Relaxed structures: Fm-3m TiN(100) on I4/m Ba2CaWO6(110)

4 cells of TiN(100) on 1 of Ba2CaWO6(110), with [01-1] along [1-11]; the film is strained by −1.0% and −1.0% in the plane and +0.6% along its normal. The learned potential PET-MAD placed the film on the substrate, for up to three pairs of terminations. DFT then relaxed up to 6 Å on each side of the interface, with the rest of the substrate held and the rest of the film rigid, and the same atoms of each slab alone.

The interface (10 Ba, 5 Ca, 24 N, 30 O, 24 Ti and 5 W atoms), relaxed in r2SCAN+rVV10:
98
Lattice="5.9258 0 0 -0.0021 5.9258 0 0 0 46.08" pbc="T T F"
O 5.605 5.603 7.109
Ba 5.894 3.129 7.443
Ba 3.123 5.892 7.449
O 3.056 3.053 7.464
Ca 0.018 0.018 9.335
O 1.601 1.62 9.273
O 4.313 1.592 9.392
W 2.959 2.96 9.376
O 1.614 4.333 9.389
O 4.329 4.308 9.531
O 2.876 2.877 11.305
Ba 2.967 0.005 11.507
Ba 0.003 2.966 11.507
O 0.048 0.047 11.659
O 4.566 4.568 13.52
W 0 0 13.574
O 1.358 1.358 13.628
O 4.567 1.358 13.574
Ca 2.962 2.963 13.574
O 1.357 4.567 13.574
O 5.886 5.888 15.495
Ba 2.963 0 15.669
Ba -0.001 2.963 15.669
O 3 3.001 15.843
O 1.604 1.605 17.71
Ca 0 0 17.764
O 4.321 1.605 17.764
W 2.962 2.963 17.764
O 1.603 4.321 17.764
O 4.32 4.321 17.818
O 2.924 2.925 19.684
Ba 2.963 0 19.859
Ba -0.001 2.963 19.859
O 0.038 0.038 20.033
O 4.558 4.569 21.893
W 5.922 5.924 21.933
O 1.359 1.35 22.019
O 4.57 1.361 21.956
Ca 2.96 2.961 21.994
O 1.351 4.561 21.956
O 5.873 5.875 23.849
Ba 2.967 0.001 24.093
Ba 0 2.966 24.093
O 2.978 2.979 24.291
Ca 0.003 0.002 25.997
O 1.577 1.578 26.186
O 4.354 1.577 26.195
W 2.966 2.966 26.249
O 1.576 4.354 26.195
O 4.353 4.354 26.206
N 0.003 0.002 28.336
Ti 1.494 1.494 28.26
Ti 4.435 1.494 28.259
N 2.965 2.965 28.316
Ti 1.493 4.435 28.259
Ti 4.436 4.437 28.262
N 2.965 0.003 28.373
N 0.002 2.965 28.373
Ti 2.964 2.965 30.318
Ti 0.003 0.002 30.41
N 1.482 1.482 30.424
N 4.448 1.482 30.424
N 1.481 4.448 30.424
N 4.447 4.448 30.425
Ti 2.965 0.002 30.474
Ti 0.002 2.965 30.474
Ti 1.478 1.477 32.547
Ti 4.453 1.477 32.548
N 2.964 2.965 32.547
Ti 1.476 4.453 32.547
Ti 4.452 4.453 32.547
N 0.003 0.002 32.567
N 2.966 0.002 32.59
N 0.002 2.965 32.59
Ti 0.002 0.003 34.708
Ti 2.965 0.003 34.708
N 1.485 1.483 34.677
N 4.448 1.483 34.677
Ti 0.001 2.965 34.708
Ti 2.964 2.965 34.708
N 1.484 4.446 34.677
N 4.447 4.446 34.677
N 0.004 0.001 36.815
N 2.967 0.001 36.815
Ti 1.483 1.482 36.794
Ti 4.446 1.482 36.794
N 0.003 2.964 36.815
N 2.966 2.964 36.815
Ti 1.482 4.445 36.794
Ti 4.445 4.445 36.794
Ti 0.004 0 38.805
Ti 2.967 0 38.805
Ti 0.003 2.963 38.805
Ti 2.966 2.963 38.805
N 1.486 1.484 38.999
N 4.449 1.484 38.999
N 1.485 4.447 38.999
N 4.448 4.447 38.999

The slab of I4/m Ba2CaWO6(110) alone (10 Ba, 5 Ca, 30 O and 5 W atoms), relaxed in r2SCAN+rVV10:
50
Lattice="5.9258 0 0 -0.0021 5.9258 0 0 0 33.6" pbc="T T F"
O 5.605 5.603 7.221
O 3.056 3.053 7.576
Ba 5.894 3.129 7.555
Ba 3.123 5.892 7.56
Ca 0.018 0.018 9.446
O 1.601 1.62 9.384
O 4.313 1.592 9.504
W 2.959 2.96 9.487
O 1.614 4.333 9.501
O 4.329 4.308 9.643
O 2.876 2.877 11.416
Ba 2.967 0.005 11.618
Ba 0.003 2.966 11.618
O 0.048 0.047 11.771
O 4.566 4.568 13.632
W 0 0 13.686
O 1.358 1.358 13.74
O 4.567 1.358 13.686
Ca 2.962 2.963 13.686
O 1.357 4.567 13.686
O 5.886 5.888 15.606
Ba 2.963 0 15.78
Ba -0.001 2.963 15.78
O 3 3.001 15.955
O 1.604 1.605 17.821
Ca 0 0 17.875
O 4.321 1.605 17.875
W 2.962 2.963 17.875
O 1.603 4.321 17.875
O 4.32 4.321 17.929
O 2.924 2.925 19.796
Ba 2.963 0 19.97
Ba -0.001 2.963 19.97
O 0.038 0.038 20.144
Ca 2.96 2.959 21.982
O 4.499 4.635 22.001
O 1.422 1.285 22.135
O 4.636 1.421 22.07
O 1.284 4.498 22.068
W 5.92 5.921 22.088
O 5.875 5.877 24.028
Ba 2.96 0.001 24.21
Ba 0.007 2.955 24.208
O 3.02 3.014 24.184
W 2.971 2.967 25.982
O 1.628 1.639 26.128
O 4.268 1.617 26.188
O 1.636 4.28 26.185
O 4.285 4.267 26.266
Ca 5.92 5.919 26.383

The strained slab of Fm-3m TiN(100) alone (24 N and 24 Ti atoms), relaxed in r2SCAN+rVV10:
48
Lattice="5.9258 0 0 -0.0021 5.9258 0 0 0 24" pbc="T T F"
N 0.004 0.002 6.651
N 2.967 0.002 6.651
N 0.003 2.965 6.651
N 2.965 2.965 6.651
Ti 1.484 1.484 6.831
Ti 4.447 1.484 6.831
Ti 1.483 4.446 6.831
Ti 4.446 4.447 6.83
Ti 0.003 0.002 8.85
Ti 2.967 0.002 8.85
N 1.484 1.483 8.81
N 4.448 1.484 8.81
Ti 0.003 2.966 8.85
Ti 2.965 2.965 8.85
N 1.484 4.447 8.81
N 4.446 4.446 8.81
Ti 1.484 1.484 10.905
Ti 4.448 1.484 10.905
Ti 1.484 4.447 10.905
Ti 4.446 4.447 10.905
N 0.004 0.002 10.969
N 2.967 0.002 10.968
N 0.003 2.965 10.968
N 2.966 2.965 10.969
N 1.486 1.483 13.048
N 4.449 1.483 13.048
N 1.485 4.446 13.048
N 4.448 4.446 13.048
Ti 0.003 0.003 13.079
Ti 2.966 0.003 13.079
Ti 0.002 2.966 13.079
Ti 2.965 2.966 13.079
N 0.005 0.002 15.186
N 2.968 0.002 15.186
Ti 1.484 1.483 15.165
Ti 4.447 1.483 15.165
N 0.004 2.964 15.186
N 2.967 2.964 15.186
Ti 1.483 4.446 15.165
Ti 4.446 4.446 15.165
Ti 0.005 0.001 17.176
Ti 2.968 0.001 17.176
Ti 0.004 2.964 17.176
Ti 2.967 2.964 17.176
N 1.487 1.484 17.37
N 4.45 1.484 17.37
N 1.486 4.447 17.37
N 4.449 4.447 17.37

The interface (10 Ba, 5 Ca, 24 N, 30 O, 24 Ti and 5 W atoms), relaxed in r2SCAN+rVV10:
98
Lattice="5.9258 0 0 -0.0021 5.9258 0 0 0 46.08" pbc="T T F"
Ca 2.968 2.967 6.948
O 4.614 1.333 7.133
O 1.331 4.609 7.137
O 4.609 4.611 7.08
O 1.331 1.327 7.168
W 5.922 5.922 7.337
Ba 2.964 0.005 9.113
Ba 0.005 2.96 9.11
O 5.886 5.888 9.141
O 3.002 2.999 9.299
O 1.604 1.609 11.2
W 2.963 2.965 11.235
Ca 0.001 0.001 11.341
O 4.319 1.605 11.262
O 1.607 4.323 11.259
O 4.32 4.321 11.316
O 2.924 2.925 13.182
Ba 2.963 0 13.356
Ba -0.001 2.963 13.356
O 0.038 0.038 13.53
O 4.566 4.568 15.397
W 0 0 15.451
O 1.358 1.358 15.505
O 4.567 1.358 15.451
Ca 2.962 2.963 15.451
O 1.357 4.567 15.451
O 5.886 5.888 17.372
Ba 2.963 0 17.546
Ba -0.001 2.963 17.546
O 3 3.001 17.72
Ca 0 0 19.64
O 1.604 1.605 19.586
O 4.321 1.605 19.64
W 2.962 2.963 19.64
O 1.603 4.321 19.64
O 4.32 4.321 19.695
O 2.924 2.925 21.568
Ba 2.963 0 21.69
Ba 0 2.964 21.69
O 0.021 0.016 21.928
O 4.553 1.366 23.84
Ca 2.96 2.958 23.829
O 4.553 4.549 23.818
O 1.37 4.551 23.842
O 1.37 1.368 23.865
W -0.001 5.923 23.851
Ba 5.923 2.962 25.655
Ba 2.964 5.921 25.655
O 5.907 5.905 25.773
O 2.96 2.95 26.21
Ti 2.955 2.945 28.061
N 1.477 1.465 28.384
N 4.432 1.465 28.386
N 1.475 4.421 28.385
N 4.432 4.421 28.387
Ti 5.916 5.906 28.497
Ti 5.917 2.942 28.662
Ti 2.952 5.906 28.662
N 5.916 5.906 30.515
Ti 1.488 1.476 30.588
Ti 4.421 1.476 30.588
N 2.954 2.943 30.551
N 5.917 2.942 30.596
Ti 1.486 4.409 30.588
Ti 4.42 4.409 30.588
N 2.953 5.905 30.596
Ti 5.916 5.905 32.649
N 1.475 1.463 32.71
N 4.434 1.463 32.711
Ti 2.954 2.942 32.688
Ti 5.917 2.942 32.66
N 1.474 4.422 32.711
N 4.433 4.422 32.711
Ti 2.953 5.905 32.66
Ti 1.473 1.462 34.826
Ti 4.436 1.462 34.826
N 2.955 2.942 34.796
N 5.918 2.942 34.796
Ti 1.472 4.425 34.826
Ti 4.435 4.425 34.826
N 2.955 5.905 34.796
N 5.917 5.905 34.796
N 1.475 1.46 36.933
N 4.438 1.46 36.933
Ti 2.954 2.941 36.913
Ti 5.917 2.941 36.913
N 1.474 4.423 36.933
N 4.437 4.423 36.933
Ti 2.953 5.904 36.913
Ti 5.916 5.904 36.913
Ti 1.475 1.46 38.924
Ti 4.438 1.46 38.924
Ti 1.474 4.422 38.924
Ti 4.437 4.422 38.924
N 2.957 2.943 39.118
N 5.92 2.943 39.118
N 2.956 5.906 39.118
N 5.919 5.906 39.118

The slab of I4/m Ba2CaWO6(110) alone (10 Ba, 5 Ca, 30 O and 5 W atoms), relaxed in r2SCAN+rVV10:
50
Lattice="5.9258 0 0 -0.0021 5.9258 0 0 0 33.6" pbc="T T F"
Ca 2.968 2.967 7.218
O 4.609 4.611 7.349
O 1.331 1.327 7.438
O 4.614 1.333 7.403
O 1.331 4.609 7.407
W 5.922 5.922 7.606
Ba 2.964 0.005 9.383
Ba 0.005 2.96 9.38
O 5.886 5.888 9.411
O 3.002 2.999 9.569
O 1.604 1.609 11.47
O 4.319 1.605 11.532
W 2.963 2.965 11.505
O 1.607 4.323 11.528
Ca 0.001 0.001 11.611
O 4.32 4.321 11.585
O 2.924 2.925 13.452
Ba 2.963 0 13.626
Ba -0.001 2.963 13.626
O 0.038 0.038 13.8
W 0 0 15.721
O 4.567 1.358 15.721
Ca 2.962 2.963 15.721
O 1.357 4.567 15.721
O 4.566 4.568 15.667
O 1.358 1.358 15.775
O 5.886 5.888 17.641
Ba 2.963 0 17.816
Ba -0.001 2.963 17.816
O 3 3.001 17.99
Ca 0 0 19.91
O 1.604 1.605 19.856
O 4.321 1.605 19.91
W 2.962 2.963 19.91
O 1.603 4.321 19.91
O 4.32 4.321 19.964
O 2.914 2.938 21.829
Ba 2.967 0.011 21.973
Ba 0.002 2.975 21.968
O 0.06 5.852 22.181
O 4.691 1.47 23.971
O 1.476 1.217 24.095
O 4.422 4.7 24.101
W 5.918 5.918 24.111
Ca 2.937 2.97 24.158
O 1.197 4.426 24.188
O 5.852 0.087 26.025
Ba 2.983 0.138 26.06
Ba 5.757 2.917 26.055
O 3.268 2.631 26.372
